Relaxed structures from a DFT study of one Ru atom on free-standing pristine monolayer InSe

They can include metastable forms and reference structures, such as a clean host or a free molecule. Learned potentials proposed many of the starting structures, and made any amorphous part.

A slab (32 In, 1 Ru and 32 Se atoms), relaxed in r2SCAN+rVV10:
65
Lattice="16.0297 0 0 -8.0149 13.8821 0 0 0 19" pbc="T T F"
Se 2.163 1.064 6.503
Se 13.863 1.064 6.503
Se -0.001 4.814 6.504
Se 8.014 4.633 6.817
Se 6.015 8.095 6.817
Se 10.012 8.095 6.817
Se -0.001 11.569 6.815
Se 6.001 1.163 6.894
Se 10.026 1.164 6.894
Se 3.986 4.616 6.89
Se 12.041 4.616 6.891
Se -2.006 8.087 6.894
Se 2.003 8.087 6.893
Se -4.018 11.574 6.894
Se 4.016 11.574 6.893
Se 8.014 11.592 6.89
In -0.001 2.314 7.24
In 3.928 2.274 8.112
In 8.013 2.343 8.131
In 12.099 2.274 8.112
In -1.932 5.737 8.113
In 1.929 5.736 8.112
In 6.021 5.791 8.114
In 10.005 5.791 8.115
In -4.034 9.241 8.131
In 4.031 9.241 8.13
In 8.013 9.242 8.114
In -0.001 9.282 8.138
In -1.982 12.712 8.139
In 1.979 12.712 8.138
In -6.017 12.813 8.112
In 6.015 12.813 8.112
In -0.004 2.315 9.958
In 3.909 2.251 10.938
In 8.013 2.338 10.901
In 12.118 2.252 10.939
In -1.903 5.731 10.939
In 1.899 5.73 10.939
In 6.015 5.788 10.899
In 10.012 5.788 10.899
In -4.029 9.244 10.901
In 4.026 9.244 10.9
In 8.013 9.249 10.898
In -0.002 9.28 10.92
In -1.983 12.713 10.921
In 1.98 12.713 10.92
In -6.006 12.842 10.938
In 6.004 12.842 10.939
Se 6.012 1.167 12.146
Se 10.015 1.167 12.145
Se 3.983 4.614 12.113
Se 12.043 4.615 12.114
Se -2.015 8.095 12.145
Se 2.012 8.094 12.145
Se -4.016 11.562 12.146
Se 4.014 11.563 12.145
Se 8.014 11.596 12.113
Se 8.013 4.639 12.192
Se 6.019 8.093 12.191
Se 10.007 8.093 12.192
Se -0.001 11.569 12.235
Ru -0.002 2.314 12.363
Se 2.144 1.076 12.497
Se 13.882 1.077 12.496
Se -0.003 4.791 12.495

A slab (32 In, 1 Ru and 32 Se atoms, net moment 2 μB), relaxed in r2SCAN+rVV10:
65
Lattice="16.0297 0 0 -8.0149 13.8821 0 0 0 19" pbc="T T F"
Se 2.053 1.185 6.13
Se 14.036 1.185 6.126
Se 0.029 4.681 6.14
Se -3.95 11.57 6.144
Se 4.005 11.569 6.14
Se 8.045 11.564 6.13
Se 6.053 1.172 6.192
Se 10.037 1.173 6.192
Se 8.044 4.645 6.202
Se 4.041 4.655 6.19
Se 12.048 4.655 6.192
Se -1.974 8.117 6.18
Se 2.034 8.115 6.179
Se 6.034 8.107 6.19
Se 10.056 8.106 6.19
Se 0.029 11.585 6.179
In 0.028 2.345 7.351
In 4.033 9.273 7.45
In -5.972 12.738 7.358
In 6.028 12.737 7.351
In 4.039 2.332 7.454
In 8.045 2.333 7.476
In 12.052 2.331 7.455
In -1.973 5.807 7.451
In 2.031 5.805 7.45
In 6.041 5.802 7.475
In 10.047 5.801 7.476
In -3.974 9.273 7.451
In 0.03 9.272 7.454
In 8.045 9.27 7.454
In -1.972 12.739 7.452
In 2.029 12.739 7.451
In 0.027 2.385 10.14
In -5.941 12.721 10.147
In 5.993 12.72 10.14
In -1.979 5.81 10.241
In 2.036 5.808 10.241
In -3.976 9.269 10.242
In 0.029 9.274 10.243
In 4.033 9.268 10.24
In -1.97 12.745 10.242
In 2.024 12.744 10.241
In 8.045 2.332 10.266
In 12.024 2.348 10.273
In 4.074 2.351 10.269
In 6.039 5.803 10.265
In 10.049 5.802 10.266
In 8.047 9.232 10.269
Se 1.952 1.136 11.499
Se 14.143 1.125 11.506
Se 6.048 1.163 11.546
Se 10.043 1.163 11.544
Se 0.028 4.637 11.509
Se 8.043 4.646 11.541
Se 4.029 4.657 11.543
Se 12.059 4.657 11.544
Se -1.976 8.118 11.523
Se 2.033 8.116 11.522
Se 6.027 8.118 11.542
Se 10.062 8.116 11.545
Se -3.991 11.594 11.511
Se 0.027 11.588 11.523
Se 4.044 11.593 11.508
Se 8.038 11.677 11.498
Ru 0.038 0.013 12.874

A slab (32 In, 1 Ru and 32 Se atoms), relaxed in r2SCAN+rVV10:
65
Lattice="16.0297 0 0 -8.0149 13.8821 0 0 0 19" pbc="T T F"
Se 13.62 1.39 6.33
Se 9.871 1.206 6.943
Se 11.905 4.73 6.943
Se -1.991 8.096 6.926
Se 2.013 8.092 6.934
Se 0.008 11.557 6.926
Se -0.042 4.59 7.049
Se 3.993 4.572 7.021
Se 7.952 4.663 6.958
Se 6.051 8.138 7.021
Se -3.872 11.49 7.012
Se 4.018 11.623 7.049
Se 5.894 1.165 7.061
Se 9.953 8.195 7.061
Se 1.935 1.022 7.176
Se 8.096 11.696 7.177
In -0.407 2.167 7.911
In 5.933 13.15 7.912
In 11.926 2.368 8.124
In -2.089 5.809 8.225
In 0.013 9.246 8.226
In 1.939 12.786 8.225
In 7.913 2.369 8.267
In 2.019 5.789 8.259
In 5.979 5.803 8.279
In 9.919 5.845 8.267
In -3.965 9.164 8.311
In 4.01 9.239 8.259
In -1.904 12.734 8.311
In 3.901 2.305 8.405
In 7.969 9.351 8.406
In -5.692 12.541 8.432
Ru -7.895 13.812 9.141
In 0.054 1.868 11.044
In 8.007 2.336 11.044
In 12.118 2.258 10.96
In -2.008 5.744 10.987
In 2.04 5.764 11.027
In 9.995 5.779 11.044
In 0.03 9.237 11.022
In 4.042 9.233 11.027
In 2.036 12.749 10.987
In 6.423 12.9 11.045
In 6.014 5.782 11.069
In -3.968 9.22 11.096
In -1.954 12.708 11.096
In 3.962 2.268 11.203
In 8.031 9.316 11.203
In -6.157 12.809 11.28
Se 0.016 4.398 11.998
Se 4.213 11.668 11.999
Se 10.052 1.18 12.232
Se 12.018 4.586 12.232
Se -1.938 8.035 12.315
Se 2.023 8.086 12.309
Se 0.087 11.542 12.315
Se -3.983 11.554 12.302
Se 6.058 1.14 12.359
Se 4.015 4.644 12.363
Se 8.011 4.629 12.351
Se 6 8.083 12.363
Se 10.056 8.065 12.359
Se 13.941 1.206 12.512
Se 2.091 1.164 12.67
Se 8.052 11.489 12.67

A slab (32 In, 1 Ru and 32 Se atoms), relaxed in r2SCAN+rVV10:
65
Lattice="16.0297 0 0 -8.0149 13.8821 0 0 0 19" pbc="T T F"
Se 2.012 1.133 6.363
Se 13.985 1.187 6.432
Se 3.996 4.634 6.443
Se 7.998 4.643 6.441
Se -0.016 4.675 6.363
Se -2.013 8.099 6.424
Se 1.989 8.112 6.413
Se 6.004 8.113 6.443
Se 0 11.584 6.424
Se 3.964 11.567 6.363
Se 8.044 11.581 6.363
Se 6.012 1.168 6.455
Se 10.014 8.1 6.455
Se -3.995 11.567 6.46
Se 10.053 1.204 6.554
Se 12.003 4.582 6.554
In 0.02 2.349 7.604
In 5.995 12.699 7.604
In 3.971 2.304 7.681
In 7.996 2.347 7.748
In -1.996 5.794 7.717
In 1.975 5.8 7.689
In 5.999 5.797 7.721
In 9.985 5.792 7.748
In -4.001 9.246 7.725
In -0.011 9.267 7.698
In 3.984 9.28 7.689
In 8.01 9.299 7.681
In -6.016 12.734 7.696
In -1.988 12.732 7.726
In 2.004 12.722 7.717
In 12.071 2.291 7.899
In -0.038 2.23 10.382
In 6.068 12.809 10.382
In 3.901 2.305 10.476
In 7.943 2.356 10.527
In -2 5.768 10.501
In 1.952 5.788 10.474
In 5.979 5.808 10.508
In 9.95 5.833 10.527
In -3.983 9.219 10.509
In -0.007 9.265 10.489
In 3.984 9.306 10.474
In 7.973 9.358 10.476
In -5.911 12.672 10.488
In -1.956 12.73 10.509
In 2.024 12.738 10.501
In 12.057 2.298 10.735
Se -0.007 4.54 11.72
Se 3.955 4.624 11.749
Se 2.001 8.105 11.748
Se 5.993 8.153 11.749
Se 4.084 11.628 11.72
Se 5.921 1.174 11.766
Se 9.908 1.156 11.8
Se 7.962 4.663 11.818
Se 11.972 4.731 11.8
Se -1.977 8.072 11.785
Se 9.963 8.175 11.766
Se -3.911 11.518 11.775
Se 0.04 11.566 11.785
Se 2.036 0.989 11.948
Se 8.181 11.632 11.948
Ru 15.552 0.281 12.007
Se 13.661 1.374 12.637

A slab (32 In, 1 Ru and 32 Se atoms), relaxed in r2SCAN+rVV10:
65
Lattice="16.0297 0 0 -8.0149 13.8821 0 0 0 19" pbc="T T F"
Se 14.027 1.159 6.717
Se 2.017 1.165 6.827
Se 6.01 1.159 6.834
Se 10.003 1.164 6.826
Se 0.012 4.636 6.829
Se 4.011 4.631 6.823
Se 8.008 4.631 6.823
Se 12.006 4.636 6.829
Se -2.006 8.089 6.837
Se 2.003 8.098 6.833
Se 6.01 8.093 6.825
Se 10.016 8.098 6.832
Se -4.018 11.573 6.837
Se 0.005 11.573 6.836
Se 4.004 11.553 6.824
Se 8.012 11.554 6.828
In -0.016 2.304 8.056
In 4.012 2.324 8.108
In 8.008 2.324 8.107
In 12.037 2.303 8.054
In -2.006 5.766 8.111
In 2.014 5.786 8.108
In 6.009 5.784 8.106
In 10.004 5.787 8.108
In 4.01 9.246 8.107
In 8.009 9.246 8.107
In -4.008 9.256 8.107
In -0.004 9.256 8.107
In -6.03 12.735 8.111
In -2.006 12.723 8.106
In 2.017 12.735 8.109
In 6.006 12.744 8.054
Ru 14.023 1.156 9.5
In -0.016 2.304 10.943
In 4.012 2.324 10.892
In 8.008 2.324 10.891
In 12.037 2.304 10.944
In -2.005 5.766 10.89
In 2.014 5.786 10.892
In 6.009 5.784 10.893
In 10.005 5.787 10.892
In 4.01 9.247 10.891
In 8.01 9.246 10.891
In -4.007 9.256 10.893
In -0.004 9.257 10.893
In -6.029 12.735 10.889
In -2.005 12.723 10.892
In 2.018 12.735 10.888
In 6.009 12.746 10.946
Se 2.017 1.165 12.172
Se 6.01 1.158 12.165
Se 10.003 1.164 12.171
Se 0.012 4.636 12.171
Se 4.011 4.631 12.177
Se 8.008 4.631 12.176
Se 12.006 4.636 12.17
Se -2.005 8.09 12.163
Se 2.003 8.098 12.166
Se 6.009 8.093 12.174
Se 10.016 8.098 12.168
Se -4.017 11.573 12.162
Se 0.006 11.573 12.162
Se 4.005 11.554 12.172
Se 8.013 11.553 12.172
Se 14.026 1.159 12.283

A slab (32 In, 1 Ru and 32 Se atoms, net moment 2 μB), relaxed in r2SCAN+rVV10:
65
Lattice="16.0297 0 0 -8.0149 13.8821 0 0 0 19" pbc="T T F"
Se 14.024 1.157 6.717
Se 2.016 1.165 6.829
Se 6.009 1.158 6.833
Se 10.003 1.165 6.826
Se 0.012 4.636 6.828
Se 4.011 4.631 6.823
Se 8.008 4.63 6.824
Se 12.007 4.636 6.827
Se -2.005 8.089 6.837
Se 2.003 8.097 6.833
Se 6.01 8.093 6.824
Se 10.016 8.098 6.833
Se -4.016 11.573 6.836
Se 0.006 11.573 6.837
Se 4.005 11.553 6.826
Se 8.013 11.554 6.828
In -0.018 2.305 8.056
In 4.013 2.324 8.108
In 8.007 2.322 8.107
In 12.036 2.304 8.054
In -2.006 5.766 8.11
In 2.014 5.785 8.107
In 6.01 5.785 8.106
In 10.006 5.786 8.107
In 4.011 9.245 8.107
In 8.009 9.246 8.108
In -4.007 9.257 8.106
In -0.004 9.256 8.106
In -6.029 12.735 8.11
In -2.006 12.723 8.107
In 2.018 12.735 8.11
In 6.008 12.744 8.055
Ru 14.023 1.157 9.5
In -0.019 2.304 10.945
In 4.013 2.323 10.892
In 8.008 2.323 10.891
In 12.037 2.307 10.944
In -2.006 5.766 10.889
In 2.014 5.785 10.892
In 6.009 5.785 10.893
In 10.006 5.785 10.891
In 4.011 9.245 10.891
In 8.009 9.245 10.891
In -4.007 9.256 10.893
In -0.003 9.256 10.893
In -6.029 12.735 10.889
In -2.006 12.723 10.893
In 2.019 12.736 10.889
In 6.01 12.744 10.945
Se 2.016 1.165 12.171
Se 6.01 1.158 12.166
Se 10.004 1.165 12.172
Se 0.011 4.636 12.171
Se 4.011 4.631 12.176
Se 8.008 4.63 12.175
Se 12.007 4.637 12.172
Se -2.005 8.09 12.163
Se 2.004 8.097 12.166
Se 6.01 8.093 12.175
Se 10.016 8.097 12.166
Se -4.017 11.573 12.163
Se 0.007 11.573 12.162
Se 4.005 11.553 12.171
Se 8.014 11.553 12.172
Se 14.023 1.157 12.283

A slab (32 In, 1 Ru and 32 Se atoms, net moment 4 μB), relaxed in r2SCAN+rVV10:
65
Lattice="16.0297 0 0 -8.0149 13.8821 0 0 0 19" pbc="T T F"
Se 2.079 1.201 6.633
Se 13.949 1.201 6.633
Se 8.014 11.482 6.639
Se 6.021 1.161 6.918
Se 10.007 1.162 6.918
Se 4.015 4.635 6.919
Se 8.014 4.628 6.891
Se 12.013 4.635 6.919
Se -1.999 8.102 6.919
Se 1.997 8.101 6.918
Se 6.01 8.087 6.919
Se 10.019 8.088 6.919
Se -0.001 11.561 6.918
Se -0.001 4.514 7.07
Se -4.108 11.626 7.072
Se 4.105 11.625 7.071
In -0.001 2.014 8.097
In 3.947 2.28 8.124
In 12.081 2.28 8.124
In 8.014 9.323 8.128
In -6.27 12.877 8.097
In 6.268 12.876 8.097
In 8.014 2.329 8.188
In -2.014 5.778 8.189
In 2.012 5.778 8.189
In 6.024 5.777 8.189
In 10.004 5.777 8.189
In -4.019 9.249 8.19
In 4.017 9.248 8.189
In -0.001 9.255 8.203
In -2.005 12.738 8.189
In 2.003 12.738 8.188
Ru -0.001 0.004 10.014
In 3.978 2.296 10.931
In 12.05 2.296 10.931
In 8.014 9.285 10.936
In 8.014 2.336 10.971
In -2.051 5.821 10.964
In 2.049 5.821 10.964
In 6.03 5.772 10.972
In 9.998 5.772 10.972
In -4.001 9.195 10.964
In 3.999 9.195 10.963
In -0.001 9.255 10.996
In -1.95 12.748 10.963
In 1.948 12.748 10.962
In 0 2.393 11.121
In -5.946 12.683 11.117
In 5.946 12.684 11.116
Se 6.002 1.175 12.229
Se 10.027 1.175 12.229
Se 4.018 4.609 12.228
Se 12.01 4.609 12.229
Se -0.001 4.702 12.24
Se 6.03 8.095 12.232
Se 9.998 8.095 12.232
Se -3.946 11.532 12.237
Se 3.945 11.532 12.235
Se 8.014 4.627 12.281
Se -2.002 8.1 12.292
Se 2 8.1 12.291
Se -0.001 11.566 12.291
Se 2.054 1.183 12.364
Se 13.975 1.183 12.363
Se 8.014 11.51 12.367

A slab (32 In, 1 Ru and 32 Se atoms, net moment 2 μB), relaxed in r2SCAN+rVV10:
65
Lattice="16.0297 0 0 -8.0149 13.8821 0 0 0 19" pbc="T T F"
Se 2.228 1.263 6.409
Se 13.802 1.263 6.409
Se 4.045 4.662 6.831
Se 8.015 4.682 6.809
Se 11.985 4.663 6.831
Se -1.982 8.056 6.827
Se 1.982 8.056 6.827
Se 6.008 8.131 6.786
Se 10.022 8.131 6.786
Se 0 11.548 6.783
Se 6.028 1.195 6.872
Se 10.002 1.195 6.871
Se -3.971 11.575 6.925
Se 3.971 11.575 6.925
Se 0 4.329 7.127
Se 8.014 11.653 7.167
In 0 1.716 7.896
In -5.87 13.03 7.961
In 5.87 13.03 7.961
In 3.958 2.34 8.08
In 12.072 2.34 8.08
In 8.015 2.389 8.116
In -2.008 5.73 8.119
In 2.008 5.73 8.119
In 6.026 5.833 8.105
In 10.004 5.833 8.105
In -3.997 9.203 8.112
In 0 9.247 8.103
In 3.997 9.203 8.112
In 8.014 9.199 8.121
In -1.925 12.757 8.113
In 1.925 12.757 8.113
Ru 8.015 13.439 9.501
In 3.958 2.34 10.92
In 12.071 2.34 10.92
In 8.015 2.389 10.885
In -2.008 5.73 10.881
In 2.008 5.73 10.881
In 6.026 5.834 10.895
In 10.004 5.834 10.895
In -3.997 9.204 10.889
In 0 9.248 10.897
In 3.997 9.204 10.889
In 8.015 9.198 10.875
In -1.925 12.757 10.886
In 1.925 12.757 10.886
In -5.87 13.031 11.04
In 5.869 13.031 11.041
In 0 1.717 11.102
Se 8.015 11.651 11.83
Se 0 4.33 11.874
Se 6.028 1.195 12.128
Se 10.002 1.195 12.128
Se -3.971 11.575 12.076
Se 3.97 11.575 12.076
Se 4.045 4.663 12.169
Se 8.015 4.682 12.191
Se 11.985 4.663 12.169
Se -1.982 8.056 12.173
Se 1.982 8.056 12.173
Se 6.009 8.132 12.213
Se 10.021 8.132 12.213
Se 0 11.549 12.217
Se 2.228 1.265 12.591
Se 13.802 1.265 12.591

A slab (32 In, 1 Ru and 32 Se atoms, net moment 4 μB), relaxed in r2SCAN+rVV10:
65
Lattice="16.0297 0 0 -8.0149 13.8821 0 0 0 19" pbc="T T F"
Se 2.055 1.186 6.633
Se 13.975 1.184 6.635
Se 8.013 11.513 6.637
Se 8.015 4.628 6.717
Se -2.002 8.1 6.709
Se 2 8.099 6.709
Se -0.001 11.565 6.708
Se 6.002 1.176 6.77
Se 10.027 1.176 6.77
Se 4.019 4.611 6.77
Se 12.01 4.61 6.77
Se -0.001 4.7 6.762
Se 6.031 8.097 6.77
Se 9.997 8.096 6.77
Se -3.946 11.532 6.762
Se 3.942 11.531 6.762
In 0 2.389 7.88
In -5.944 12.688 7.883
In 5.94 12.685 7.885
In 8.015 2.337 8.028
In -2.051 5.82 8.036
In 2.05 5.82 8.036
In 6.031 5.773 8.028
In 9.998 5.773 8.028
In -4 9.196 8.036
In 3.999 9.196 8.037
In -0.001 9.255 8.003
In -1.95 12.748 8.036
In 1.948 12.748 8.036
In 3.979 2.298 8.067
In 12.05 2.297 8.068
In 8.014 9.288 8.067
Ru 16.027 -0.001 8.988
In 8.014 2.33 10.81
In -2.014 5.777 10.81
In 2.013 5.777 10.81
In 6.025 5.776 10.811
In 10.004 5.777 10.811
In -4.019 9.249 10.81
In 4.017 9.248 10.811
In -0.001 9.255 10.797
In -2.005 12.738 10.81
In 2.003 12.738 10.81
In -0.001 2.012 10.903
In 3.947 2.279 10.874
In 12.081 2.279 10.874
In 8.014 9.324 10.874
In -6.271 12.875 10.904
In 6.267 12.875 10.906
Se -0.001 4.512 11.929
Se -4.107 11.626 11.928
Se 4.104 11.625 11.93
Se 6.021 1.161 12.081
Se 10.007 1.161 12.081
Se 4.016 4.634 12.08
Se 8.015 4.627 12.109
Se 12.013 4.634 12.081
Se -1.998 8.101 12.081
Se 1.997 8.101 12.081
Se 6.009 8.087 12.081
Se 10.019 8.087 12.081
Se -0.001 11.562 12.081
Se 2.08 1.201 12.366
Se 13.948 1.201 12.367
Se 8.014 11.481 12.365

A slab (32 In, 1 Ru and 32 Se atoms), relaxed in r2SCAN+rVV10:
65
Lattice="16.0297 0 0 -8.0149 13.8821 0 0 0 19" pbc="T T F"
Se 8.007 4.638 6.65
Se 1.985 1.162 6.658
Se 6 1.164 6.683
Se 10.015 1.164 6.685
Se 14.029 1.161 6.656
Se 3.996 4.635 6.684
Se 12.019 4.636 6.685
Se -0.008 4.65 6.668
Se -2.011 8.108 6.676
Se 1.997 8.108 6.677
Se 6.004 8.112 6.683
Se 10.012 8.112 6.683
Se -4.005 11.573 6.67
Se -0.008 11.579 6.676
Se 3.989 11.573 6.669
Se 8.007 11.591 6.658
In -0.009 2.337 7.938
In 3.982 2.312 7.936
In 8.007 2.335 7.945
In 12.035 2.312 7.935
In 6.013 5.789 7.945
In 10.001 5.789 7.945
In 8.008 9.286 7.935
In -6.009 12.73 7.938
In 5.992 12.73 7.938
In -2.007 5.8 7.96
In 1.992 5.798 7.96
In -4.009 9.265 7.96
In -0.007 9.265 7.954
In 3.994 9.266 7.96
In -2.008 12.73 7.96
In 1.993 12.729 7.96
In -0.01 2.254 10.732
In 3.975 2.308 10.726
In 8.007 2.333 10.728
In 12.042 2.307 10.725
In -2.004 5.784 10.746
In 1.989 5.783 10.746
In 6.012 5.789 10.728
In 10.002 5.79 10.729
In -4.02 9.274 10.746
In -0.008 9.265 10.741
In 4.005 9.275 10.745
In 8.008 9.292 10.725
In -2.022 12.734 10.746
In 2.008 12.734 10.746
In -6.076 12.769 10.732
In 6.061 12.771 10.732
Se 6.005 1.176 11.998
Se 10.01 1.177 11.996
Se -0.008 4.59 11.997
Se 4.009 4.632 11.996
Se 8.007 4.637 12.016
Se 12.005 4.632 11.995
Se -2.013 8.106 12.014
Se 1.998 8.106 12.013
Se 6.012 8.102 11.996
Se 10.003 8.101 11.998
Se -4.054 11.6 11.996
Se -0.007 11.58 12.014
Se 4.04 11.601 11.996
Ru 16.021 0.01 12.193
Se 2.153 1.256 12.347
Se 8.007 11.397 12.344
Se 13.861 1.257 12.35

A slab (32 In and 32 Se atoms), relaxed in r2SCAN+rVV10:
64
Lattice="16.0297 0 0 -8.0149 13.8821 0 0 0 19" pbc="T T F"
Se 2.003 1.157 6.832
Se 6.01 1.156 6.833
Se 10.017 1.157 6.83
Se 14.027 1.159 6.836
Se -0.001 4.628 6.834
Se 4.006 4.628 6.831
Se 8.013 4.628 6.831
Se 12.02 4.628 6.834
Se -2.006 8.097 6.833
Se 2.001 8.099 6.832
Se 6.01 8.098 6.833
Se 10.018 8.099 6.831
Se -4.011 11.569 6.833
Se -0.002 11.569 6.832
Se 4.004 11.569 6.828
Se 8.012 11.57 6.832
In 0 2.314 8.109
In 4.006 2.315 8.108
In 8.014 2.315 8.107
In 12.02 2.313 8.107
In -2.006 5.783 8.109
In 2.003 5.785 8.108
In 6.009 5.784 8.108
In 10.015 5.786 8.108
In -4.009 9.255 8.108
In -0.002 9.256 8.108
In 4.005 9.256 8.107
In 8.014 9.255 8.107
In -6.015 12.726 8.108
In -2.006 12.725 8.108
In 2.002 12.726 8.106
In 6.006 12.725 8.107
In 0 2.314 10.893
In 4.006 2.315 10.895
In 8.014 2.315 10.894
In 12.02 2.313 10.894
In -2.005 5.784 10.895
In 2.003 5.785 10.895
In 6.009 5.784 10.894
In 10.015 5.786 10.894
In -4.009 9.255 10.894
In -0.002 9.256 10.894
In 4.005 9.256 10.894
In 8.014 9.255 10.894
In -6.014 12.727 10.894
In -2.005 12.725 10.894
In 2.003 12.726 10.893
In 6.009 12.726 10.895
Se 2.003 1.157 12.171
Se 6.01 1.156 12.169
Se 10.016 1.157 12.17
Se 14.026 1.159 12.167
Se -0.001 4.627 12.169
Se 4.006 4.628 12.171
Se 8.013 4.628 12.171
Se 12.019 4.627 12.168
Se -2.005 8.098 12.169
Se 2.001 8.099 12.169
Se 6.009 8.099 12.169
Se 10.018 8.099 12.171
Se -4.01 11.569 12.169
Se -0.001 11.569 12.169
Se 4.005 11.569 12.171
Se 8.013 11.569 12.17
